Relaxed point defects in MnNi7 (Fm-3m)

Each is one defect in a periodic cell, named by the atoms that it adds and removes. Nearby atoms may have rearranged, and its site needn't be the most stable one. Unless it was free, the lattice is the bulk crystal's, which may come from another functional.

One interstitial H atom (HMn8Ni56, net moment 69 μB), relaxed in r2SCAN with the lattice free:
65
Lattice="7.0357 0 -7.0357 -7.0357 -7.0357 0 0 7.0357 -7.0357" pbc="T T T"
Mn 3.52 3.517 -14.061
Mn 7.023 7.02 -14.061
Ni 1.754 1.751 -14.038
Ni -0.007 1.752 -12.307
Ni 1.752 3.511 -12.307
Ni 3.513 5.268 -12.31
Ni 5.271 7.027 -12.31
Ni -0.008 -0.011 -10.554
Mn 3.512 -0.007 -10.55
Ni -1.761 1.752 -10.553
Mn -0.004 3.509 -10.55
Ni 3.515 3.512 -10.554
Mn 7.023 3.517 -10.559
Ni 1.752 5.265 -10.553
Ni 5.271 5.268 -10.551
Mn 3.52 7.02 -10.559
Ni 1.754 1.751 -10.55
Ni 1.754 -3.495 -8.792
Ni -0.007 -1.764 -8.791
Ni -1.761 -0.01 -8.791
Ni 1.754 -0.007 -8.792
Ni -3.492 1.751 -8.792
Ni -0.004 1.751 -8.792
Ni 3.511 1.751 -8.792
Ni 6.999 1.751 -8.792
Ni -1.761 3.511 -8.794
Ni 1.754 3.508 -8.792
Ni 5.268 3.511 -8.791
Ni -0.007 5.265 -8.794
Ni 3.514 5.265 -8.791
Ni 1.754 6.996 -8.792
Ni -0.015 -3.516 -7.024
Ni -1.764 -1.767 -7.033
Ni 1.752 -1.764 -7.031
Ni -3.513 -0.018 -7.024
Mn -0.004 -0.007 -7.034
Ni 3.515 -0.011 -7.031
Ni -1.761 1.749 -7.031
Ni 1.754 1.751 -7.035
Ni 5.268 1.752 -7.031
Ni -0.008 3.512 -7.031
Mn 3.512 3.509 -7.034
Ni -1.764 5.268 -7.033
Ni 1.755 5.265 -7.031
Ni -1.764 -3.526 -5.274
Ni -3.523 -1.767 -5.274
Ni -0.006 -1.767 -5.274
Ni -5.281 -0.01 -5.271
Ni -1.764 -0.009 -5.274
Ni 1.752 -0.01 -5.278
Ni -3.521 1.749 -5.271
Ni -0.007 1.749 -5.278
Ni 3.514 1.752 -5.278
Ni -1.764 3.51 -5.274
Ni 1.755 3.511 -5.278
Ni -0.006 5.268 -5.274
Ni -3.513 -3.516 -3.525
Ni -5.281 -1.764 -3.517
Ni -1.764 -1.767 -3.516
Ni -0.015 -0.018 -3.525
Ni -1.768 1.749 -3.517
Ni 1.754 1.751 -3.546
H -5.282 -5.285 -1.757
Ni -3.521 -1.764 -1.758
Ni -1.768 -0.01 -1.758

One interstitial Li atom (LiMn8Ni56, net moment 69.2 μB), relaxed in r2SCAN with the lattice free:
65
Lattice="7.0685 0 -7.0685 -7.0685 -7.0685 0 0 7.0685 -7.0685" pbc="T T T"
Ni 5.315 5.312 -13.92
Ni -1.753 -1.756 -10.615
Ni 0.016 0.013 -10.622
Ni 1.781 1.778 -10.626
Ni 3.546 3.543 -10.622
Ni -1.753 -3.519 -8.852
Ni -3.516 -1.756 -8.852
Ni 0.01 -1.756 -8.852
Ni 3.314 -1.756 -8.852
Ni -1.753 0.007 -8.852
Ni 1.757 0.034 -8.851
Ni 5.315 0.245 -8.852
Ni 0.037 1.754 -8.851
Ni 3.525 1.802 -8.851
Ni -1.753 3.311 -8.852
Ni 1.805 3.522 -8.851
Ni 0.248 5.312 -8.852
Ni -1.754 -5.267 -7.062
Mn -3.521 -3.524 -7.085
Ni 0.016 -3.526 -7.083
Ni -5.264 -1.757 -7.062
Ni -1.753 -1.756 -7.09
Ni 1.757 -1.755 -7.062
Ni -3.523 0.013 -7.083
Mn 0.015 0.012 -7.085
Ni 3.556 0.003 -7.093
Ni -1.752 1.754 -7.062
Ni 1.781 1.778 -7.079
Ni 0.006 3.553 -7.093
Ni -1.754 -7.035 -5.294
Ni -3.526 -5.291 -5.318
Ni 0.02 -5.291 -5.318
Ni -5.288 -3.53 -5.318
Ni -1.754 -3.547 -5.342
Ni 1.781 -3.53 -5.318
Ni -7.032 -1.757 -5.294
Ni -3.543 -1.757 -5.342
Ni 0.037 -1.755 -5.342
Ni 3.525 -1.755 -5.294
Ni -5.288 0.017 -5.318
Ni -1.752 0.034 -5.342
Ni 1.781 0.017 -5.318
Ni -3.527 1.778 -5.318
Ni 0.02 1.778 -5.318
Ni -1.752 3.522 -5.294
Ni -1.753 -1.756 -3.785
Mn -3.521 -7.057 -3.552
Ni -5.288 -5.291 -3.557
Ni -1.754 -5.314 -3.574
Mn -7.054 -3.524 -3.552
Ni -5.311 -1.757 -3.574
Ni 1.805 -1.755 -3.574
Ni -1.752 1.802 -3.574
Ni -3.512 -3.515 -3.543
Mn 0.011 -3.521 -3.548
Mn -3.518 0.008 -3.548
Ni 0.006 0.003 -3.543
Ni -5.264 -7.035 -1.785
Ni -7.032 -5.267 -1.785
Ni -3.543 -5.314 -1.785
Ni -5.311 -3.547 -1.785
Li -1.753 -1.756 -1.784
Ni -5.288 -5.291 -0.011
Mn -3.518 -3.521 -0.02
Mn 0.011 0.008 -0.02

One interstitial B atom (BMn8Ni56, net moment 67.9 μB), relaxed in r2SCAN with the lattice free:
65
Lattice="7.0576 0 -7.0576 -7.0576 -7.0576 0 0 7.0576 -7.0576" pbc="T T T"
Ni 5.307 5.304 -14.008
Ni -1.751 -1.754 -10.6
Ni 0.018 0.015 -10.607
Ni 1.778 1.775 -10.607
Ni 3.538 3.535 -10.607
Ni -1.751 -3.515 -8.839
Ni -3.512 -1.754 -8.839
Ni 0.011 -1.754 -8.839
Ni 3.419 -1.754 -8.839
Ni -1.751 0.008 -8.839
Ni 1.763 0.023 -8.836
Ni 5.307 0.134 -8.839
Ni 0.026 1.76 -8.836
Ni 3.531 1.791 -8.836
Ni -1.751 3.416 -8.839
Ni 1.794 3.528 -8.836
Ni 0.137 5.304 -8.839
Ni -1.753 -5.267 -7.063
Mn -3.513 -3.516 -7.076
Ni 0.018 -3.522 -7.07
Ni -5.264 -1.756 -7.063
Ni -1.751 -1.754 -7.077
Ni 1.763 -1.751 -7.063
Ni -3.519 0.015 -7.07
Mn 0.012 0.009 -7.076
Ni 3.519 0.035 -7.05
Ni -1.748 1.76 -7.063
Ni 1.778 1.775 -7.072
Ni 0.038 3.516 -7.05
Ni -1.753 -7.035 -5.295
Ni -3.517 -5.282 -5.31
Ni 0.017 -5.282 -5.31
Ni -5.279 -3.52 -5.31
Ni -1.753 -3.53 -5.325
Ni 1.778 -3.522 -5.31
Ni -7.032 -1.756 -5.295
Ni -3.527 -1.756 -5.325
Ni 0.026 -1.751 -5.325
Ni 3.531 -1.751 -5.295
Ni -5.279 0.014 -5.31
Ni -1.748 0.023 -5.325
Ni 1.778 0.013 -5.31
Ni -3.519 1.775 -5.31
Ni 0.016 1.775 -5.31
Ni -1.748 3.528 -5.295
Ni -1.751 -1.754 -3.669
Ni -1.753 -5.298 -3.557
Ni -3.539 -3.542 -3.57
Mn 0.026 -3.531 -3.558
Ni -5.295 -1.756 -3.557
Ni 1.794 -1.751 -3.557
Mn -3.528 0.023 -3.558
Ni 0.038 0.035 -3.57
Ni -1.748 1.791 -3.557
Mn -3.513 -7.048 -3.544
Ni -5.279 -5.282 -3.548
Mn -7.045 -3.516 -3.544
Ni -5.264 -7.035 -1.784
Ni -7.032 -5.267 -1.784
Ni -3.527 -5.298 -1.784
Ni -5.295 -3.53 -1.784
B -1.751 -1.754 -1.781
Mn -7.031 -7.034 -0.004
Ni -5.279 -5.282 -0.013
Mn -3.528 -3.531 -0.004

One interstitial C atom (CMn8Ni56, net moment 67.8 μB), relaxed in r2SCAN with the lattice free:
65
Lattice="7.0547 0 -7.0547 -7.0547 -7.0547 0 0 7.0547 -7.0547" pbc="T T T"
Mn 3.551 3.548 -14.09
Mn 7.033 7.03 -14.09
Ni 1.765 1.762 -14.034
Ni -0.002 -0.005 -10.589
Ni 1.765 1.762 -10.584
Mn 0.003 3.524 -10.584
Ni 3.532 3.529 -10.589
Mn 7.033 3.548 -10.609
Ni 5.292 5.289 -10.588
Mn 3.551 7.03 -10.609
Ni 1.765 -3.45 -8.822
Ni -0.006 -1.754 -8.819
Ni -1.751 -0.009 -8.819
Ni 1.765 0 -8.822
Ni -3.447 1.762 -8.822
Ni 0.003 1.762 -8.822
Ni 3.526 1.762 -8.822
Ni 6.977 1.762 -8.822
Ni 1.765 3.523 -8.822
Ni 5.281 3.533 -8.819
Ni 3.536 5.278 -8.819
Ni 1.765 6.974 -8.822
Ni -1.763 -1.766 -7.058
Ni 1.762 -1.754 -7.051
Mn 0.003 0 -7.061
Ni 3.532 -0.005 -7.055
Ni -1.751 1.759 -7.051
Ni 1.765 1.762 -7.061
Ni 5.281 1.765 -7.051
Ni -0.002 3.529 -7.055
Mn 3.527 3.524 -7.061
Ni 1.768 5.278 -7.051
Ni -0.036 -3.493 -7.022
Ni -3.49 -0.039 -7.022
Ni -0.006 -5.29 -5.284
Ni -1.763 -3.529 -5.295
Ni 1.762 -3.522 -5.284
Ni -3.526 -1.766 -5.295
Ni 0.001 -1.766 -5.295
Ni 3.531 -1.766 -5.295
Ni -5.287 -0.009 -5.284
Ni -1.763 -0.002 -5.295
Ni 1.762 -0.009 -5.306
Ni 5.292 -0.004 -5.295
Ni -3.519 1.759 -5.284
Ni -0.006 1.759 -5.306
Ni 3.536 1.765 -5.306
Ni -1.763 3.528 -5.295
Ni 1.768 3.533 -5.306
Ni -0.001 5.289 -5.295
Ni -3.49 -3.493 -3.568
Ni -0.036 -0.039 -3.568
Ni 1.765 1.762 -3.61
Ni -1.751 -5.29 -3.539
Ni -5.287 -1.754 -3.539
Ni -1.763 -1.766 -3.532
Ni 1.762 -1.777 -3.539
Mn -3.528 0 -3.53
Ni -1.774 1.759 -3.539
C -5.29 -5.293 -1.768
Ni -1.751 -3.522 -1.771
Ni -3.519 -1.754 -1.771
Ni -0.006 -1.777 -1.771
Ni -1.774 -0.009 -1.771
Ni -1.763 -1.766 -0.002

One interstitial P atom (Mn8Ni56P, net moment 67.5 μB), relaxed in r2SCAN with the lattice free:
65
Lattice="7.0902 0 -7.0902 -7.0902 -7.0902 0 0 7.0902 -7.0902" pbc="T T T"
Mn 3.557 3.554 -14.161
Ni 5.312 5.309 -14.169
Mn 7.068 7.065 -14.161
Ni 1.767 1.764 -13.916
Ni 1.767 -0.038 -12.374
Ni -0.035 1.764 -12.374
Ni 3.569 1.764 -12.374
Ni 5.312 3.546 -12.406
Ni 1.768 3.566 -12.374
Ni 3.549 5.309 -12.406
Ni 7.076 5.309 -12.406
Ni 5.312 7.073 -12.406
Ni 1.767 -1.749 -10.663
Ni -1.746 1.764 -10.663
Ni 5.28 1.764 -10.663
Ni 1.768 5.277 -10.663
Ni -0.008 -0.011 -10.635
Ni 1.767 1.764 -10.631
Mn -0.005 3.537 -10.633
Ni 3.542 3.539 -10.635
Mn 7.068 3.554 -10.65
Ni 5.312 5.309 -10.642
Mn 3.557 7.065 -10.65
Ni 1.767 -3.292 -8.86
Ni -0.035 -1.749 -8.861
Ni 3.569 -1.749 -8.86
Ni -1.746 -0.038 -8.861
Ni 1.767 -0.007 -8.86
Ni 5.28 -0.038 -8.86
Ni -3.289 1.764 -8.86
Ni -0.004 1.764 -8.86
Ni 3.538 1.764 -8.86
Ni 6.823 1.764 -8.86
Ni 1.767 3.535 -8.86
Ni -1.746 3.566 -8.86
Ni 5.28 3.566 -8.861
Ni -0.035 5.277 -8.86
Ni 3.569 5.277 -8.861
Ni 1.767 6.82 -8.86
Ni -0.039 -3.519 -7.054
Ni -1.778 -1.781 -7.084
Ni 1.768 -1.749 -7.058
Ni -3.516 -0.042 -7.054
Mn -0.005 -0.008 -7.088
Ni 3.542 -0.011 -7.086
Ni -1.746 1.764 -7.058
Ni 1.767 1.764 -7.089
Ni 5.28 1.764 -7.058
Ni -0.008 3.539 -7.086
Mn 3.54 3.537 -7.088
Ni 1.767 5.277 -7.058
Ni -1.778 -3.549 -5.315
Ni -3.546 -1.781 -5.315
Ni -0.01 -1.781 -5.315
Ni -1.778 -0.013 -5.315
Ni 1.768 -0.038 -5.347
Ni -0.035 1.764 -5.347
Ni 3.569 1.764 -5.347
Ni 1.767 3.566 -5.347
Ni 1.767 1.764 -3.805
Ni -3.516 -3.519 -3.577
Ni -0.039 -0.042 -3.577
Ni -1.778 -1.781 -3.547
Mn -3.551 -0.008 -3.543
P -5.323 -5.326 -1.77

One interstitial He atom (HeMn8Ni56, net moment 69.6 μB), relaxed in r2SCAN with the lattice free:
65
Lattice="7.0579 -7.0579 0.0018 0.0018 -7.0579 7.0579 -7.0579 0.0018 -7.0579" pbc="T T T"
Ni 1.741 -7.051 -5.299
Ni -0.043 -5.287 -5.277
Ni -1.778 -3.528 -5.299
Ni -3.545 -1.787 -5.275
Ni -1.757 -5.287 -3.563
Ni -3.551 -3.486 -3.577
Ni 1.741 -8.814 -3.536
Ni -0.013 -7.062 -3.534
Mn 3.51 -7.051 -3.539
Ni 1.745 -5.287 -3.536
Mn -0.017 -3.525 -3.537
Ni -1.778 -1.763 -3.534
Ni -3.432 -5.154 -1.908
Ni 1.747 -10.571 -1.773
Ni -0.016 -8.814 -1.78
Ni 3.51 -8.815 -1.772
Ni -1.778 -7.051 -1.779
Ni 1.747 -7.05 -1.773
Ni 5.273 -7.052 -1.772
Ni -0.016 -5.287 -1.775
Ni 3.509 -5.289 -1.773
Ni -1.757 -3.499 -1.775
Ni 1.745 -3.526 -1.775
Ni -0.043 -1.785 -1.775
He -4.433 -6.165 -0.897
Mn 3.518 -10.569 -0.002
Ni -0.054 -10.543 -0.014
Ni -1.753 -8.845 -0.008
Ni 1.749 -8.815 -0.01
Ni 5.274 -8.816 -0.005
Mn -0.018 -7.051 -0.011
Mn 7.028 -7.06 -0.002
Ni 3.508 -7.05 -0.012
Ni -1.778 -5.283 -0.011
Ni 1.747 -5.289 -0.012
Ni 5.273 -5.29 -0.01
Ni -0.013 -3.528 0
Mn 3.51 -3.524 -0.011
Ni 1.741 -1.763 -0.011
Ni 1.615 -12.212 0.106
Ni -3.409 -7.189 0.127
Ni 3.511 -12.341 1.759
Ni 1.747 -10.557 1.781
Ni 5.276 -10.581 1.755
Ni -0.012 -8.821 1.759
Ni 3.515 -8.816 1.753
Ni 7.039 -8.818 1.755
Ni -1.753 -7.054 1.783
Ni 1.749 -7.052 1.753
Ni 5.274 -7.057 1.753
Ni -0.016 -5.282 1.752
Ni 3.51 -5.29 1.753
Ni 1.741 -3.526 1.752
Ni 5.274 -12.34 3.521
Ni 3.522 -10.586 3.524
Mn 7.042 -10.583 3.521
Ni 1.747 -8.843 3.494
Ni 5.276 -8.818 3.518
Mn 3.518 -7.06 3.507
Ni -0.054 -7.048 3.481
Ni 1.747 -5.289 3.509
Ni 1.615 -7.168 5.15
Ni 7.031 -12.347 5.285
Ni 5.274 -10.583 5.278
Ni 3.511 -8.821 5.279

One interstitial O atom (Mn8Ni56O, net moment 70 μB), relaxed in r2SCAN with the lattice free:
65
Lattice="-7.0741 0 7.0569 0 7.0569 7.0569 0 7.0569 -7.0569" pbc="T T T"
Ni -1.752 7.057 -5.303
Ni -1.752 5.284 -3.531
Mn -3.434 7.057 -3.531
Ni -0.006 7.057 -3.531
Ni -1.752 8.829 -3.531
Ni -1.765 3.528 -1.763
Ni -1.752 7.057 -1.759
Ni -1.765 10.585 -1.763
Ni -0.017 1.785 -1.746
Ni -3.513 5.274 -1.749
Ni -3.513 8.839 -1.749
Ni -0.017 12.328 -1.746
Ni -5.271 7.057 -1.628
Ni -1.765 1.768 -0.002
Mn -3.534 3.528 -0.003
Ni -0.004 3.528 -0.003
Ni -5.302 5.282 0.014
Ni -1.765 5.288 -0.003
Ni -3.511 7.057 0.013
Mn -0.008 7.057 -0.011
Ni -5.302 8.831 0.014
Ni -1.765 8.825 -0.003
Ni -0.004 10.585 -0.003
Ni -1.765 12.345 -0.002
Ni -3.513 1.782 1.744
Ni -0.017 5.271 1.741
Ni -1.796 7.057 1.739
Ni -0.017 8.842 1.741
Ni -3.513 12.331 1.744
Ni -5.302 3.545 1.752
Ni -1.765 3.528 1.758
Ni -7.071 5.292 1.761
Ni -3.539 5.29 1.759
Ni -5.303 7.057 1.766
Ni -3.539 8.823 1.759
Ni -5.302 10.568 1.752
Ni -1.765 10.585 1.758
Ni -5.271 1.902 3.526
Ni -3.511 3.544 3.526
Mn -0.008 3.519 3.526
Ni -5.303 5.296 3.526
Ni -1.796 5.27 3.526
Mn -3.535 7.057 3.526
Ni -0.2 7.057 3.526
Ni -5.303 8.817 3.526
Ni -1.796 8.843 3.526
Ni -3.511 10.569 3.526
Mn -0.008 10.594 3.526
Ni -5.271 12.211 3.526
Ni -5.302 3.545 5.3
Ni -7.071 5.292 5.291
Ni -3.539 5.29 5.293
Ni -5.303 7.057 5.286
Ni -1.796 7.057 5.312
Ni -7.071 8.821 5.291
Ni -3.539 8.823 5.293
Ni -5.302 10.568 5.3
Ni -5.302 5.282 7.037
Ni -3.511 7.057 7.039
Ni -5.302 8.831 7.037
Mn -3.534 3.528 7.054
Mn -0.008 7.057 7.063
Ni -5.271 7.057 8.68
Ni -7.071 1.764 8.818
O -5.405 7.057 10.583

One interstitial N atom (Mn8NNi56, net moment 69.3 μB), relaxed in r2SCAN with the lattice free:
65
Lattice="7.0595 0 -7.0595 -7.0595 -7.0595 0 0 7.0595 -7.0595" pbc="T T T"
Mn 3.56 3.557 -14.094
Mn 7.032 7.029 -14.094
Ni 1.766 1.763 -14.047
Ni -0.004 1.767 -12.346
Ni 1.762 3.533 -12.346
Ni -0.003 -0.006 -10.598
Ni -1.751 1.767 -10.598
Ni 1.766 1.763 -10.589
Ni 3.535 3.532 -10.598
Mn 7.032 3.557 -10.622
Ni 1.762 5.28 -10.598
Ni 5.296 5.293 -10.594
Mn 3.56 7.029 -10.622
Ni 1.766 -3.455 -8.828
Ni -0.004 -1.754 -8.825
Ni -1.751 -0.007 -8.825
Ni 1.766 0.002 -8.828
Ni -3.452 1.763 -8.828
Ni 0.005 1.763 -8.828
Ni 3.527 1.763 -8.828
Ni 6.984 1.763 -8.828
Ni -1.751 3.533 -8.832
Ni 1.766 3.524 -8.828
Ni 5.283 3.533 -8.825
Ni -0.004 5.28 -8.832
Ni 3.536 5.28 -8.825
Ni 1.766 6.981 -8.828
Ni -1.764 -1.767 -7.064
Ni 1.762 -1.754 -7.059
Mn 0.002 -0.001 -7.064
Ni 3.535 -0.006 -7.059
Ni -1.751 1.759 -7.059
Ni 1.766 1.763 -7.068
Ni 5.283 1.767 -7.059
Ni -0.003 3.532 -7.059
Mn 3.53 3.527 -7.064
Ni 1.77 5.28 -7.059
Ni -0.038 -3.492 -7.024
Ni -3.489 -0.042 -7.024
Ni -1.764 -3.532 -5.299
Ni -3.529 -1.767 -5.299
Ni 0.001 -1.767 -5.299
Ni 3.532 -1.767 -5.299
Ni -5.29 -0.007 -5.286
Ni -1.764 -0.002 -5.299
Ni 1.762 -0.007 -5.311
Ni 5.296 -0.003 -5.299
Ni -3.524 1.759 -5.286
Ni -0.004 1.759 -5.311
Ni 3.536 1.767 -5.311
Ni -1.764 3.529 -5.299
Ni 1.77 3.533 -5.311
Ni 0 5.293 -5.299
Ni -3.489 -3.492 -3.573
Ni -0.038 -0.042 -3.573
Ni 1.766 1.763 -3.61
Mn 0.002 -3.533 -3.533
Ni -5.29 -1.754 -3.539
Ni -1.764 -1.767 -3.533
Mn -3.53 -0.001 -3.533
Ni -1.776 1.759 -3.539
N -5.294 -5.297 -1.769
Ni -3.524 -1.754 -1.773
Ni -1.776 -0.007 -1.773
Ni -1.764 -1.767 -0.003

One interstitial Zn atom (Mn8Ni56Zn, net moment 68.8 μB), relaxed in r2SCAN with the lattice free:
65
Lattice="0.004 -7.0663 -7.0743 -7.1661 -7.0621 0 -0.004 7.0663 -7.0743" pbc="T T T"
Mn -3.642 -3.593 -14.135
Ni -3.644 -5.354 -12.38
Ni -3.641 -1.832 -12.38
Ni -0.075 -1.816 -12.398
Ni -0.044 1.692 -12.398
Ni -5.543 -8.674 -10.615
Mn -3.645 -7.102 -10.615
Ni -5.44 -5.355 -10.615
Ni -1.872 -5.338 -10.615
Ni -3.642 -3.592 -10.615
Ni -5.413 -1.848 -10.615
Ni -1.845 -1.83 -10.615
Mn -3.64 -0.084 -10.615
Ni -0.06 -0.062 -10.615
Ni -1.742 1.489 -10.615
Ni -3.644 -5.354 -8.851
Ni -3.641 -1.832 -8.85
Ni -5.425 -7.11 -8.823
Ni -1.888 -7.117 -8.804
Ni -0.082 -5.356 -8.806
Ni -5.438 -3.593 -8.847
Ni -1.847 -3.593 -8.847
Ni -0.075 -1.816 -8.833
Ni -5.397 -0.069 -8.804
Ni -1.86 -0.075 -8.823
Ni -0.044 1.692 -8.833
Ni -0.037 5.232 -8.806
Ni -5.538 -10.663 -8.641
Ni -1.747 3.477 -8.642
Ni -5.42 -8.871 -7.069
Ni -1.857 -8.872 -7.065
Ni -3.64 -7.126 -7.078
Ni -5.424 -5.381 -7.091
Ni -1.861 -5.381 -7.088
Mn -3.642 -3.593 -7.096
Ni -0.058 -3.595 -7.078
Ni -5.424 -1.804 -7.088
Ni -1.861 -1.805 -7.091
Ni -3.644 -0.06 -7.079
Mn -0.059 -0.062 -7.075
Ni -5.428 1.686 -7.065
Ni -1.865 1.685 -7.069
Ni -0.062 3.471 -7.078
Ni -5.542 -3.597 -5.515
Ni -1.743 -3.589 -5.514
Ni -5.393 -7.135 -5.353
Ni -0.033 -1.834 -5.35
Ni -1.892 -0.051 -5.353
Ni -0.086 1.711 -5.35
Ni -5.434 -10.659 -5.31
Ni -1.856 -7.142 -5.333
Ni -3.638 -5.303 -5.251
Ni -3.648 -1.883 -5.251
Ni -5.429 -0.044 -5.334
Ni -1.852 3.473 -5.31
Ni -5.522 -5.558 -3.541
Ni -4.646 -3.571 -3.541
Ni -2.642 -3.614 -3.541
Mn -0.062 -3.588 -3.541
Ni -1.764 -1.629 -3.541
Zn -0.06 -0.062 -3.541
Mn -0.057 3.465 -3.541
Ni -3.638 -5.303 -1.831
Ni -3.648 -1.883 -1.831
Mn -0.059 -0.062 -0.007

One interstitial Cl atom (ClMn8Ni56, net moment 69 μB), relaxed in r2SCAN with the lattice free:
65
Lattice="-7.1468 0 7.0772 0 7.0772 7.0772 0 7.0772 -7.0772" pbc="T T T"
Ni -1.755 7.077 -5.324
Ni -1.755 5.294 -3.541
Mn -3.41 7.077 -3.541
Ni -1.755 8.86 -3.541
Ni -0.025 1.787 -1.754
Ni -1.771 3.544 -1.762
Ni -1.755 7.077 -1.758
Ni -1.771 10.61 -1.762
Ni -0.025 12.367 -1.754
Ni -3.529 5.282 -1.746
Ni -3.529 8.872 -1.746
Ni -5.251 7.077 -1.548
Ni -1.771 1.779 0.003
Mn -3.555 3.538 -0.002
Ni -5.349 5.283 0.022
Ni -1.771 5.298 -0.008
Mn -7.146 7.077 0.014
Ni -3.532 7.077 0.014
Ni -5.349 8.871 0.022
Ni -1.771 8.856 -0.008
Mn -3.555 10.615 -0.002
Ni -1.771 12.375 0.003
Ni -3.529 1.795 1.741
Ni -5.349 3.563 1.742
Ni -0.025 5.29 1.749
Ni -1.871 7.077 1.66
Ni -0.025 8.864 1.749
Ni -5.349 10.591 1.742
Ni -3.529 12.359 1.741
Ni -1.771 3.533 1.757
Ni -7.129 5.309 1.768
Ni -3.576 5.298 1.757
Ni -5.344 7.077 1.77
Ni -7.129 8.845 1.768
Ni -3.576 8.856 1.757
Ni -1.771 10.621 1.757
Ni -5.251 1.992 3.536
Mn -7.146 3.554 3.536
Ni -3.532 3.554 3.536
Ni -1.871 5.201 3.536
Ni -5.344 5.311 3.536
Ni -7.138 7.077 3.536
Mn -3.542 7.077 3.536
Ni -0.597 7.077 3.536
Ni -5.344 8.843 3.536
Ni -1.871 8.953 3.536
Mn -7.146 10.599 3.536
Ni -3.532 10.599 3.536
Ni -5.251 12.161 3.536
Ni -5.349 3.563 5.33
Ni -7.129 5.309 5.304
Ni -3.576 5.298 5.315
Ni -5.344 7.077 5.302
Ni -7.129 8.845 5.304
Ni -3.576 8.856 5.315
Ni -5.349 10.591 5.33
Ni -1.871 7.077 5.412
Ni -7.137 3.538 7.075
Ni -5.349 5.283 7.05
Mn -7.146 7.077 7.059
Ni -3.532 7.077 7.059
Ni -5.349 8.871 7.05
Ni -7.137 10.615 7.075
Ni -5.251 7.077 8.621
Cl -5.771 7.077 10.613
